Relaxed structures: amorphous Ta60Hf22La18 oxide

A learned potential made each cell by melting and quenching, and DFT then relaxed it at 0 K.

A cell of the glass, with its volume free (Hf7La5O69Ta19), relaxed in r2SCAN+rVV10:
100
Lattice="11.1534 0 0 0 11.1534 0 0 0 11.1534" pbc="T T T"
Hf 10.052 0.056 0.083
O 10.342 2.113 0.066
Ta 6.957 4.086 0.238
O 9.07 6.851 0.235
O 5.108 10.99 0.239
O 0.673 4.139 0.474
La 3.107 4.842 0.465
O 3.562 7.166 0.51
O 9.513 9.371 0.574
Hf 5.097 8.832 0.729
O 3.12 9.656 0.794
O 6.698 2.366 0.863
Ta 6.786 0.415 0.997
O 6.575 7.238 0.954
Ta 1.976 8.075 0.976
O 2.376 1.732 1.097
O 6.997 9.591 1.252
Ta 8.45 8.153 1.488
O 11.062 0.429 1.838
Hf 0.52 2.448 1.803
O 8.589 0.449 1.874
O 7.277 4.955 1.938
O 1.65 6.403 1.932
O 1.18 9.022 2.471
O 9.783 2.775 2.586
O 1.771 3.82 2.641
O 4.509 5.139 2.586
O 4.755 7.999 2.627
Ta 5.962 6.605 2.694
O 5.915 0.578 2.764
O 9.841 7.934 2.797
Ta 9.801 0.899 3.373
O 7.429 7.807 3.377
Ta 1.407 5.402 3.527
O 0.402 1.58 3.875
O 3.606 2.618 3.968
O 6.207 3.01 4.02
La 8.388 4.039 3.977
O 10.783 4.984 4.035
Ta 0.033 8.796 3.954
O 9.839 10.261 4.18
Ta 4.623 4.081 4.251
O 6.149 5.703 4.446
Ta 6.436 0.98 4.503
O 8.347 1.569 4.526
O 0.81 7.1 4.473
O 3.688 10.007 4.667
O 2.806 5.169 4.751
O 7.026 10.384 4.907
La 2.411 0.964 4.989
Hf 8.112 8.763 5.269
O 1.192 9.683 5.263
O 8.515 6.052 5.443
O 10.069 8.186 5.648
Hf 10.487 6.11 5.732
O 5.085 1.157 5.778
O 3.289 7.274 6.085
Ta 3.067 9.167 6.139
O 4.784 4.505 6.184
O 7.328 3.773 6.409
O 10.315 4.122 6.397
Hf 6.653 5.74 6.431
O 6.942 7.846 6.572
O 0.342 1.268 6.677
O 2.099 3.55 6.7
Hf 3.122 5.485 6.908
O 0.934 6.06 7.021
O 8.742 10.052 6.984
O 2.694 10.916 7.039
Ta 0.408 3.002 7.276
O 4.648 9.253 7.293
La 0.009 10.084 7.345
O 7.518 1.439 7.726
O 5.234 6.394 7.849
O 1.677 8.513 7.906
La 4.774 0.456 7.961
Ta 7.958 3.396 8.136
O 8.115 5.425 8.129
Ta 5.825 8.148 8.368
O 10.216 7.706 8.531
Ta 8.17 11.032 8.504
O 9.741 2.83 8.562
O 6.564 10.095 8.637
Ta 1.03 6.969 8.767
O 2.579 5.857 8.953
O 0.966 3.161 9.133
O 9.987 10.966 9.158
O 7.521 7.707 9.283
O 6.654 3.307 9.419
O 10.809 5.54 9.443
Ta 9.003 6.572 9.497
O 3.345 1.068 9.614
O 4.916 8.441 9.944
Ta 10.66 3.715 10.223
O 7.947 0.351 10.515
O 8.717 4.487 10.46
O 0.989 7.753 10.605
O 1.003 10.919 10.697
Ta 2.716 0.296 11.138
O 5.315 4.79 11.072

A cell of the glass, with its volume free (Hf7La6O68Ta18), relaxed in r2SCAN+rVV10:
99
Lattice="11.0174 0 0 0 11.0174 0 0 0 11.0174" pbc="T T T"
O 2.492 4.669 0.027
Ta 11.015 9.426 0.036
Ta 7.947 9.248 0.218
La 6.479 4.51 0.299
O 6.025 8.97 0.328
O 9.037 3.773 0.636
La 9.076 1.386 0.738
Hf 1.435 6.28 0.749
O 9.534 8.117 0.66
O 4.801 0.761 0.785
O 7.323 10.934 0.941
O 5.241 6.463 1.161
O 1.178 8.429 1.238
O 3.828 9.033 1.223
O 0.327 2.619 1.545
Hf 2.508 3.226 1.521
O 10.187 10.446 1.668
Ta 10.539 4.292 1.811
Hf 5.413 10.305 1.815
O 7.984 5.862 1.949
O 4.271 4.143 2.09
O 10.669 6.364 2.108
O 2.835 6.824 2.161
O 7.707 8.657 2.168
O 1.389 4.742 2.254
O 7.02 3.301 2.421
Ta 9.066 7.353 2.535
Ta 2.572 8.715 2.752
Ta 4.429 5.875 2.864
O 2.82 1.908 3.029
O 1.286 10.167 3.054
O 8.73 0.671 3.411
O 9.642 4.116 3.494
Ta 7.687 4.614 3.493
O 3.621 10.299 3.46
Ta 10.427 10.656 3.516
O 6.119 0.018 3.59
O 4.759 7.864 3.713
O 10.08 8.656 3.731
O 0.407 1.18 3.987
O 5.97 5.399 3.973
Ta 2.293 0.557 4.175
O 1.934 7.918 4.33
O 3.339 5.407 4.386
O 8.667 6.6 4.362
Ta 7.507 10.994 4.766
O 7.687 3.899 5.247
O 7.377 9.087 5.279
O 9.532 10.427 5.368
La 5.361 3.312 5.525
Ta 5.337 8.177 5.542
Hf 2.1 6.401 5.595
Hf 9.307 8.197 5.619
O 3.079 1.717 5.651
O 1.162 4.429 5.759
O 1.4 10.61 5.792
O 10.997 6.8 5.912
O 7.022 1.248 6.019
La 9.802 4.585 6.033
O 4.873 9.832 6.176
O 3.72 7.494 6.284
O 0.33 1.925 6.616
Ta 2.011 2.997 6.629
O 6.298 7.048 6.744
O 3.576 4.136 6.823
Ta 10.73 0.111 6.924
O 10.526 9 7.157
O 8.941 6.96 7.305
O 6.322 3.296 7.532
La 2.977 9.638 7.539
O 9.087 0.71 7.639
O 1.78 6.808 7.691
O 9.076 3.385 7.859
Ta 10.963 7.174 7.97
Ta 7.551 1.972 8.054
O 10.605 5.346 8.449
O 1.862 3.088 8.512
Hf 7.231 6.809 8.504
O 0.777 10.915 8.458
O 3.146 0.773 8.743
O 6.273 0.875 8.936
La 3.451 5.046 9.044
O 4.331 9.023 9.269
O 7.685 8.366 9.531
Ta 1.401 1.404 9.642
O 8.079 5.327 9.611
O 5.461 6.433 9.576
O 0.263 8.126 9.631
Ta 9.6 4.06 9.666
O 10.756 2.365 9.878
O 8.015 2.587 9.874
Hf 4.63 1.42 9.963
O 4.904 3.356 10.041
O 9.381 10.316 10.347
O 2.81 7.08 10.422
Ta 4.525 7.855 10.692
O 2.653 2 10.92
O 10.899 5.092 10.928
O 1.067 10.963 10.921

A cell of the glass, with its volume free (Hf7La5O69Ta19), relaxed in r2SCAN+rVV10:
100
Lattice="11.1217 0 0 0 11.1217 0 0 0 11.1217" pbc="T T T"
Ta 1.751 5.35 0.053
O 8.693 0.698 0.203
O 9.688 5.827 0.17
O 6.682 9.79 0.319
O 7.067 4.678 0.383
O 0.874 3.67 0.531
Ta 7.931 6.263 0.682
La 11.074 8.105 0.933
O 0.384 0.921 0.963
O 3.468 5.656 1.027
O 6.159 1.951 1.149
O 9.463 3.117 1.099
O 3.206 2.255 1.155
Ta 5.271 8.999 1.385
Hf 8.372 10.088 1.539
Ta 7.968 2.072 1.626
O 6.067 7.075 1.638
O 8.603 7.96 1.701
Ta 1.513 2.186 1.834
O 0.954 6.106 1.946
O 4.163 10.354 2.255
O 10.243 9.878 2.396
O 4.996 4.025 2.504
Ta 4.571 5.795 2.593
O 8.262 0.607 2.706
O 8.079 5.806 2.672
O 1.495 9.237 2.708
O 6.802 9.421 2.831
O 4.172 7.956 2.869
O 1.404 3.653 3.141
La 4.72 1.604 3.164
O 7.781 3.208 3.164
O 2.01 1.091 3.346
Hf 7.434 7.614 3.506
Ta 1.105 5.404 3.728
Ta 3.115 9.348 3.679
O 3.107 5.722 3.795
O 10.357 4.723 4.046
Ta 8.524 4.637 4.137
O 5.879 6.151 4.116
Ta 10.966 9.519 4.071
O 0.424 7.534 4.356
O 9.12 8.649 4.388
O 6.337 0.606 4.596
O 10.781 0.187 4.788
O 3.823 10.806 4.775
O 6.154 8.436 5.145
O 1.64 9.772 5.088
O 3.29 2.499 5.185
O 8.318 6.454 5.184
O 3.217 7.939 5.299
Hf 2.126 0.723 5.378
Ta 6.503 10.275 5.632
O 7.834 3.842 5.676
O 1.279 5.564 5.665
Hf 4.797 6.802 5.664
Hf 1.312 7.81 6.239
Ta 9.201 7.788 6.274
O 10.693 9.147 6.312
O 8.262 10.105 6.335
O 4.431 4.96 6.455
Hf 9.993 0.104 6.724
O 5.537 2.194 6.83
Ta 3.908 3.211 6.84
O 8.804 1.658 6.949
O 10.571 6.755 7.007
O 0.858 0.481 7.134
O 10.315 4.062 7.073
O 3.218 0.905 7.175
O 5.703 10.505 7.298
Ta 8.599 3.453 7.403
O 2.047 3.586 7.467
O 5.343 7.385 7.544
Ta 0.846 4.989 7.566
O 7.417 5.088 7.735
O 8.024 7.906 7.734
O 2.263 9.107 7.745
O 1.946 6.574 7.763
Ta 5.087 0.993 8.365
Ta 2.164 10.806 8.433
Ta 6.707 6.505 8.601
O 9.739 10.862 8.698
O 4.259 2.701 8.864
O 8.559 3.494 9.298
La 3.514 7.31 9.312
La 7.714 9.93 9.302
O 6.588 0.902 9.372
O 0.36 4.979 9.446
O 3.821 10.984 9.368
O 10.755 2.052 9.722
O 5.377 5.781 9.651
O 2.954 4.893 9.877
O 1.027 10.586 9.912
O 7.502 7.317 10.192
Ta 10.492 0.394 10.484
Hf 10.096 3.829 10.52
O 1.479 7.137 10.611
O 9.624 9.607 10.948
La 4.911 3.695 10.962
O 4.227 8.573 11.085

A cell of the glass, with its volume free (Hf7La6O68Ta18), relaxed in r2SCAN+rVV10:
99
Lattice="11.1549 0 0 0 11.1549 0 0 0 11.1549" pbc="T T T"
O 1.817 6.764 0.113
Hf 3.407 2.102 0.171
Ta 10.841 0.891 0.286
O 1.982 3.744 0.312
O 10.73 7.869 0.466
O 7.214 10.192 0.526
O 10.479 2.818 0.689
Hf 6.555 8.353 0.71
O 1.533 1.493 1.244
Ta 7.493 5.357 1.215
O 5.928 6.448 1.343
O 7.356 1.533 1.452
O 1.533 9.035 1.603
O 3.648 5.525 1.697
O 10.424 11.092 1.869
Ta 0.739 3.269 1.952
O 4.396 2.093 2.143
Hf 0.748 7.158 2.05
O 7.916 8.351 2.241
O 5.086 8.816 2.193
O 6.62 4.002 2.285
O 0.732 5.159 2.358
O 8.927 5.682 2.391
Ta 6.12 2.236 2.742
La 8.322 10.584 2.695
Hf 4.533 6.969 2.864
O 2.338 3.372 3.216
O 6.126 0.142 3.305
O 10.82 2.684 3.341
O 2.39 7.069 3.29
O 10.519 7.789 3.311
O 3.194 10.773 3.499
Ta 8.684 7.194 3.625
La 0.847 10.421 3.625
O 6.635 6.785 3.935
Hf 2.211 5.136 4.133
Ta 4.811 10.079 4.058
O 4.228 5.807 4.526
O 6.104 2.55 4.621
O 9.364 0.457 4.672
La 3.348 1.794 4.666
O 8.622 8.927 4.681
O 4.761 8.306 4.79
O 1.134 1.265 4.993
O 0.584 4.658 5.114
Hf 11.031 2.848 5.346
O 9.01 3.28 5.356
O 8.867 6.518 5.391
O 1.315 9.089 5.44
O 4.801 11.092 5.623
Ta 5.632 6.574 5.657
O 3.042 4.111 5.816
O 6.384 4.9 5.891
Ta 7.375 3.261 6.139
Ta 9.017 0.266 6.44
Ta 8.919 8.149 6.447
O 6.942 7.671 6.742
O 7.433 1.412 6.799
O 10.131 9.821 6.799
O 7.71 9.99 6.835
O 10.641 7.415 6.928
O 2.956 1.561 7.033
O 10.378 1.39 7.177
Ta 0.813 8.78 7.168
O 1.015 3.075 7.34
O 4.784 6.51 7.455
Ta 2.975 3.559 7.573
O 4.897 3.135 7.708
O 2.402 7.793 7.707
O 7.846 3.994 7.805
O 4.911 9.287 7.843
O 1.274 10.574 7.868
La 5.008 0.784 8.012
Ta 1.2 1.264 8.139
Ta 6.801 9.053 8.333
O 8.555 8.16 8.565
Ta 3.974 7.809 8.732
O 2.779 4.754 8.961
La 5.926 4.624 9.179
O 6.878 10.754 9.153
O 0.238 8.357 9.25
O 2.742 1.72 9.408
La 9.423 3.275 9.474
O 0.179 1.735 9.639
O 6.969 2.236 9.567
O 10.136 5.397 9.661
O 5.995 8.204 9.856
Hf 9.759 7.211 9.989
O 4.303 6.417 10.07
O 3.045 8.897 10.064
O 9.075 0.823 10.677
O 0.753 10.63 10.691
Ta 7.003 0.821 10.774
O 5.042 0.898 10.824
O 4.457 3.745 10.846
Ta 1.293 8.839 10.832
O 7.703 4.349 10.856
Ta 3.053 5.297 11.091
O 8.032 6.979 11.152

A cell of the glass, with its volume free (Hf6La6O66Ta18), relaxed in r2SCAN+rVV10:
96
Lattice="10.8246 0 0 0 10.8246 0 0 0 10.8246" pbc="T T T"
O 6.941 7.342 0.068
Hf 3.13 7.287 0.247
La 10.54 0.338 0.439
O 4.398 3.073 0.716
O 3.088 9.304 0.74
O 9.517 7.089 0.947
O 1.238 7.465 1.05
O 0.161 4.729 1.184
O 6.071 5.098 1.151
Ta 7.797 6.012 1.178
Hf 5.623 1.631 1.429
O 2.591 4.443 1.729
O 6.952 9.417 1.661
O 1.347 0.007 1.944
O 3.993 6.545 1.904
O 7.524 1.522 2.103
Ta 4.502 4.499 2.054
O 4.247 0.558 2.308
O 10.396 2.536 2.317
O 8.349 4.528 2.433
Ta 1.122 3.887 2.738
Ta 2.868 10.167 2.668
O 7.513 7.095 2.833
Ta 8.615 2.749 2.929
O 9.804 9.912 2.92
La 10.772 7.727 2.956
O 5.432 3.083 3.058
O 4.721 9.017 3.319
O 2.143 2.385 3.361
O 2.265 8.42 3.446
Ta 6.647 8.942 3.492
O 1.019 5.583 3.706
Hf 3.908 7.165 3.95
O 4.193 5.04 3.998
O 7.323 10.557 4.04
O 2.394 0.054 4.448
O 9.443 6.18 4.444
O 8.665 2.44 4.728
O 5.859 7.356 4.714
Ta 9.294 10.238 4.727
O 0.592 3.466 4.782
O 6.84 4.761 4.935
O 8.15 8.482 4.88
Ta 7.58 6.5 5.035
O 10.728 0.864 5.117
Ta 1.705 1.745 5.19
Ta 5.225 3.68 5.2
Ta 10.73 5.172 5.41
O 3.554 2.458 5.594
O 2.99 7.167 5.649
O 10.491 9.063 5.698
O 5.966 2.035 5.76
O 4.682 10.209 6.147
La 2.168 9.238 6.178
O 8.546 0.202 6.326
O 9.463 4.265 6.499
Hf 9.52 2.044 6.638
O 0.721 6.19 6.644
Ta 4.657 1.012 6.821
O 4.82 4.401 6.84
O 8.017 6.591 6.84
O 2.466 0.747 6.878
O 0.682 2.397 7.025
O 4.849 7.129 7.414
La 2.852 5.803 7.645
La 9.003 9.166 7.87
O 6.323 0.961 8.074
O 8.127 3.022 8.135
Hf 8.683 5.152 8.277
O 9.578 0.878 8.445
O 2.996 9.17 8.44
Hf 1.875 1.95 8.634
O 2.856 3.619 8.623
O 6.898 8.628 8.743
O 3.923 1.148 8.79
O 6.708 5.372 8.786
O 9.575 6.922 8.904
Ta 5.754 7.017 8.928
O 10.522 4.441 8.963
Ta 7.782 1.454 9.214
La 5.11 3.629 9.309
O 1.701 6.826 9.545
O 4.269 5.972 9.819
Ta 3.497 10.248 9.824
O 1.824 0.25 9.941
O 10.605 9.135 9.865
O 4.784 8.425 10.131
O 8.036 10.468 10.138
Ta 10.822 7.366 10.303
O 0.821 2.44 10.352
O 6.564 2.224 10.472
O 8.56 4.913 10.534
Ta 10.234 3.69 10.629
O 9.055 2.188 10.736
Ta 6.577 9.328 10.66
O 5.297 10.782 10.766

A cell of the glass, with its volume free (Hf7La5O69Ta19), relaxed in r2SCAN+rVV10:
100
Lattice="11.1213 0 0 0 11.1213 0 0 0 11.1213" pbc="T T T"
Hf 5.149 0.906 0.185
O 9.143 0.031 0.253
O 1.869 0.805 0.688
O 0.905 9.736 0.749
O 3.966 10.384 0.705
O 8.322 3.216 0.775
O 4.161 4.518 0.899
O 9.318 5.73 0.879
O 1.178 7 0.876
La 1.952 3.123 0.994
O 6.815 5.803 1.119
O 9.575 8.422 1.122
O 6.561 10.86 1.2
O 4.567 7.33 1.391
Hf 5.441 9.107 1.444
O 4.387 1.888 1.698
Hf 8.558 10.2 2.046
O 7.284 8.395 2.081
Ta 8.379 6.781 2.171
O 0.553 4.435 2.317
Ta 4.881 5.75 2.254
Hf 0.299 8.141 2.261
Ta 1.106 0.063 2.382
O 0.232 1.678 2.56
O 8.537 1.143 2.738
La 9.59 3.342 2.887
O 5.586 3.834 2.876
O 10.528 10.148 2.872
O 3.189 5.718 3.041
O 1.72 9.302 3.098
O 4.701 9.372 3.223
O 9.667 7.494 3.418
O 2.625 0.507 3.504
Ta 4.389 2.453 3.546
O 2.677 3.269 3.48
O 8.16 5.319 3.458
O 0.959 6.84 3.749
Ta 1.554 5.075 3.804
O 5.68 0.983 3.885
O 5.776 6.155 3.924
O 8.041 10.214 4.057
Ta 7.462 0.905 4.338
Hf 3.245 9.788 4.361
O 7.786 2.916 4.526
Ta 6.576 4.527 4.626
O 10.946 4.526 4.891
O 5.124 3.283 5.179
La 10.023 8.752 5.36
O 3.086 8.083 5.481
O 2.357 5.135 5.672
O 4.493 10.69 5.711
O 1.102 10.139 5.756
O 7.723 0.849 6.248
O 6.848 4.938 6.416
Ta 2.227 6.81 6.462
O 0.365 6.967 6.469
O 8.021 8.962 6.502
Ta 10.319 5.15 6.556
O 9.02 6.508 6.585
O 9.315 3.596 6.998
O 11.023 1.591 7.12
O 2.613 0.821 7.323
Ta 0.808 11.083 7.312
O 10.228 10.117 7.544
Ta 4.533 10.987 7.494
O 4.911 1.796 7.697
La 7.018 2.98 7.685
Hf 8.167 10.583 7.711
O 5.733 7.331 7.904
Hf 7.697 7.421 7.852
O 3.635 9.394 8.045
O 0.156 4.587 8.113
O 6.217 10.589 8.17
O 3.769 4.074 8.331
O 2.722 6.909 8.257
Ta 3.201 2.273 8.619
Ta 10.542 2.834 8.57
O 8.896 1.244 8.737
O 1.385 2.511 8.968
O 8.245 8.971 9.039
Ta 4.487 8.048 9.107
O 1.145 10.507 9.171
O 0.23 7.151 9.439
O 8.705 3.637 9.464
O 8.203 6.282 9.48
O 3.722 0.412 9.609
O 6.206 4.435 9.91
Ta 4.335 4.599 10.131
La 10.272 9.087 10.092
O 4.104 6.463 10.168
O 6.741 1.626 10.262
Ta 1.794 6.692 10.262
O 2.698 8.511 10.336
O 10.537 2.313 10.44
O 3.907 2.63 10.406
O 2.132 4.827 10.398
O 5.51 8.833 10.385
Ta 8.627 1.723 10.684
Ta 2.38 10.37 10.689
Ta 7.956 4.961 10.782
